Relaxed surfaces of GeTa5W17Sb (I4mm)

Miller indices refer to the conventional cell with roughly a = 3.2 Å, c = 79.0 Å. A slab's termination, or an adsorbate's site, needn't be the most stable one. Unless it was free, the lattice is the bulk crystal's, which may come from another functional.

A (001) slab (1 Ge, 1 Sb, 5 Ta and 17 W atoms), relaxed in RPBE with the first 20 atoms held:
24
Lattice="3.2261 0 0 0 3.2261 0 0 0 52.0982" pbc="T T F"
W 0 0 10.58
W 1.613 1.613 12.146
W 0 0 13.747
W 1.613 1.613 15.309
Ta 0 0 16.972
W 1.613 1.613 18.628
W 0 0 20.189
W 1.613 1.613 21.806
W 0 0 23.368
Ta 1.613 1.613 25.027
W 0 0 26.687
W 1.613 1.613 28.26
W 0 0 29.856
W 1.613 1.613 31.45
W 0 0 33.025
Ta 1.613 1.613 34.681
W 0 0 36.342
W 1.613 1.613 37.904
W 0 0 39.51
W 1.613 1.613 41.081
Ge 0 0 7.54
Ta 1.613 1.613 8.976
Ta 0 0 42.684
Sb 1.613 1.613 44.719

A (001) slab with O added as an adsorbate (4 Ge, 1 O, 4 Sb, 20 Ta and 68 W atoms), relaxed in RPBE with the first 84 atoms held:
97
Lattice="6.4523 0 0 0 6.4523 0 0 0 52.0982" pbc="T T F"
Sb 1.613 1.613 6.129
Sb 4.839 1.613 6.129
Sb 1.613 4.839 6.129
Sb 4.839 4.839 6.129
Ta 0 0 8.164
Ta 3.226 0 8.164
Ta 0 3.226 8.164
Ta 3.226 3.226 8.164
W 1.613 1.613 9.768
W 4.839 1.613 9.768
W 1.613 4.839 9.768
W 4.839 4.839 9.768
W 0 0 11.338
W 3.226 0 11.338
W 0 3.226 11.338
W 3.226 3.226 11.338
W 1.613 1.613 12.944
W 4.839 1.613 12.944
W 1.613 4.839 12.944
W 4.839 4.839 12.944
W 0 0 14.506
W 3.226 0 14.506
W 0 3.226 14.506
W 3.226 3.226 14.506
Ta 1.613 1.613 16.167
Ta 4.839 1.613 16.167
Ta 1.613 4.839 16.167
Ta 4.839 4.839 16.167
W 0 0 17.823
W 3.226 0 17.823
W 0 3.226 17.823
W 3.226 3.226 17.823
W 1.613 1.613 19.398
W 4.839 1.613 19.398
W 1.613 4.839 19.398
W 4.839 4.839 19.398
W 0 0 20.992
W 3.226 0 20.992
W 0 3.226 20.992
W 3.226 3.226 20.992
W 1.613 1.613 22.588
W 4.839 1.613 22.588
W 1.613 4.839 22.588
W 4.839 4.839 22.588
W 0 0 24.161
W 3.226 0 24.161
W 0 3.226 24.161
W 3.226 3.226 24.161
Ta 1.613 1.613 25.821
Ta 4.839 1.613 25.821
Ta 1.613 4.839 25.821
Ta 4.839 4.839 25.821
W 0 0 27.48
W 3.226 0 27.48
W 0 3.226 27.48
W 3.226 3.226 27.48
W 1.613 1.613 29.042
W 4.839 1.613 29.042
W 1.613 4.839 29.042
W 4.839 4.839 29.042
W 0 0 30.659
W 3.226 0 30.659
W 0 3.226 30.659
W 3.226 3.226 30.659
W 1.613 1.613 32.22
W 4.839 1.613 32.22
W 1.613 4.839 32.22
W 4.839 4.839 32.22
Ta 0 0 33.876
Ta 3.226 0 33.876
Ta 0 3.226 33.876
Ta 3.226 3.226 33.876
W 1.613 1.613 35.54
W 4.839 1.613 35.54
W 1.613 4.839 35.54
W 4.839 4.839 35.54
W 0 0 37.101
W 3.226 0 37.101
W 0 3.226 37.101
W 3.226 3.226 37.101
W 1.613 1.613 38.702
W 4.839 1.613 38.702
W 1.613 4.839 38.702
W 4.839 4.839 38.702
W 0 3.227 40.243
W 0 6.451 40.243
W 3.226 0 40.268
W 3.226 3.226 40.268
Ta 1.501 1.613 41.931
Ta 4.951 1.613 41.931
Ta 1.549 4.839 41.938
Ta 4.903 4.839 41.938
Ge 3.226 3.231 43.196
Ge 3.226 6.448 43.196
O 0 1.613 43.432
Ge 0 3.549 44.15
Ge 0 6.129 44.15

A (001) slab (4 Ge, 4 Sb, 20 Ta and 68 W atoms), relaxed in RPBE with the first 84 atoms held:
96
Lattice="6.4523 0 0 0 6.4523 0 0 0 52.0982" pbc="T T F"
Sb 1.613 1.613 6.129
Sb 4.839 1.613 6.129
Sb 1.613 4.839 6.129
Sb 4.839 4.839 6.129
Ta 0 0 8.164
Ta 3.226 0 8.164
Ta 0 3.226 8.164
Ta 3.226 3.226 8.164
W 1.613 1.613 9.768
W 4.839 1.613 9.768
W 1.613 4.839 9.768
W 4.839 4.839 9.768
W 0 0 11.338
W 3.226 0 11.338
W 0 3.226 11.338
W 3.226 3.226 11.338
W 1.613 1.613 12.944
W 4.839 1.613 12.944
W 1.613 4.839 12.944
W 4.839 4.839 12.944
W 0 0 14.506
W 3.226 0 14.506
W 0 3.226 14.506
W 3.226 3.226 14.506
Ta 1.613 1.613 16.167
Ta 4.839 1.613 16.167
Ta 1.613 4.839 16.167
Ta 4.839 4.839 16.167
W 0 0 17.823
W 3.226 0 17.823
W 0 3.226 17.823
W 3.226 3.226 17.823
W 1.613 1.613 19.398
W 4.839 1.613 19.398
W 1.613 4.839 19.398
W 4.839 4.839 19.398
W 0 0 20.992
W 3.226 0 20.992
W 0 3.226 20.992
W 3.226 3.226 20.992
W 1.613 1.613 22.588
W 4.839 1.613 22.588
W 1.613 4.839 22.588
W 4.839 4.839 22.588
W 0 0 24.161
W 3.226 0 24.161
W 0 3.226 24.161
W 3.226 3.226 24.161
Ta 1.613 1.613 25.821
Ta 4.839 1.613 25.821
Ta 1.613 4.839 25.821
Ta 4.839 4.839 25.821
W 0 0 27.48
W 3.226 0 27.48
W 0 3.226 27.48
W 3.226 3.226 27.48
W 1.613 1.613 29.042
W 4.839 1.613 29.042
W 1.613 4.839 29.042
W 4.839 4.839 29.042
W 0 0 30.659
W 3.226 0 30.659
W 0 3.226 30.659
W 3.226 3.226 30.659
W 1.613 1.613 32.22
W 4.839 1.613 32.22
W 1.613 4.839 32.22
W 4.839 4.839 32.22
Ta 0 0 33.876
Ta 3.226 0 33.876
Ta 0 3.226 33.876
Ta 3.226 3.226 33.876
W 1.613 1.613 35.54
W 4.839 1.613 35.54
W 1.613 4.839 35.54
W 4.839 4.839 35.54
W 0 0 37.101
W 3.226 0 37.101
W 0 3.226 37.101
W 3.226 3.226 37.101
W 1.613 1.613 38.702
W 4.839 1.613 38.702
W 1.613 4.839 38.702
W 4.839 4.839 38.702
W 0 0 40.274
W 3.226 0 40.276
W 0 3.226 40.274
W 3.226 3.226 40.276
Ta 1.613 1.613 41.878
Ta 4.839 1.613 41.878
Ta 1.613 4.839 41.877
Ta 4.839 4.839 41.877
Ge 0 0 43.315
Ge 3.226 0 43.314
Ge 0 3.226 43.315
Ge 3.226 3.227 43.314
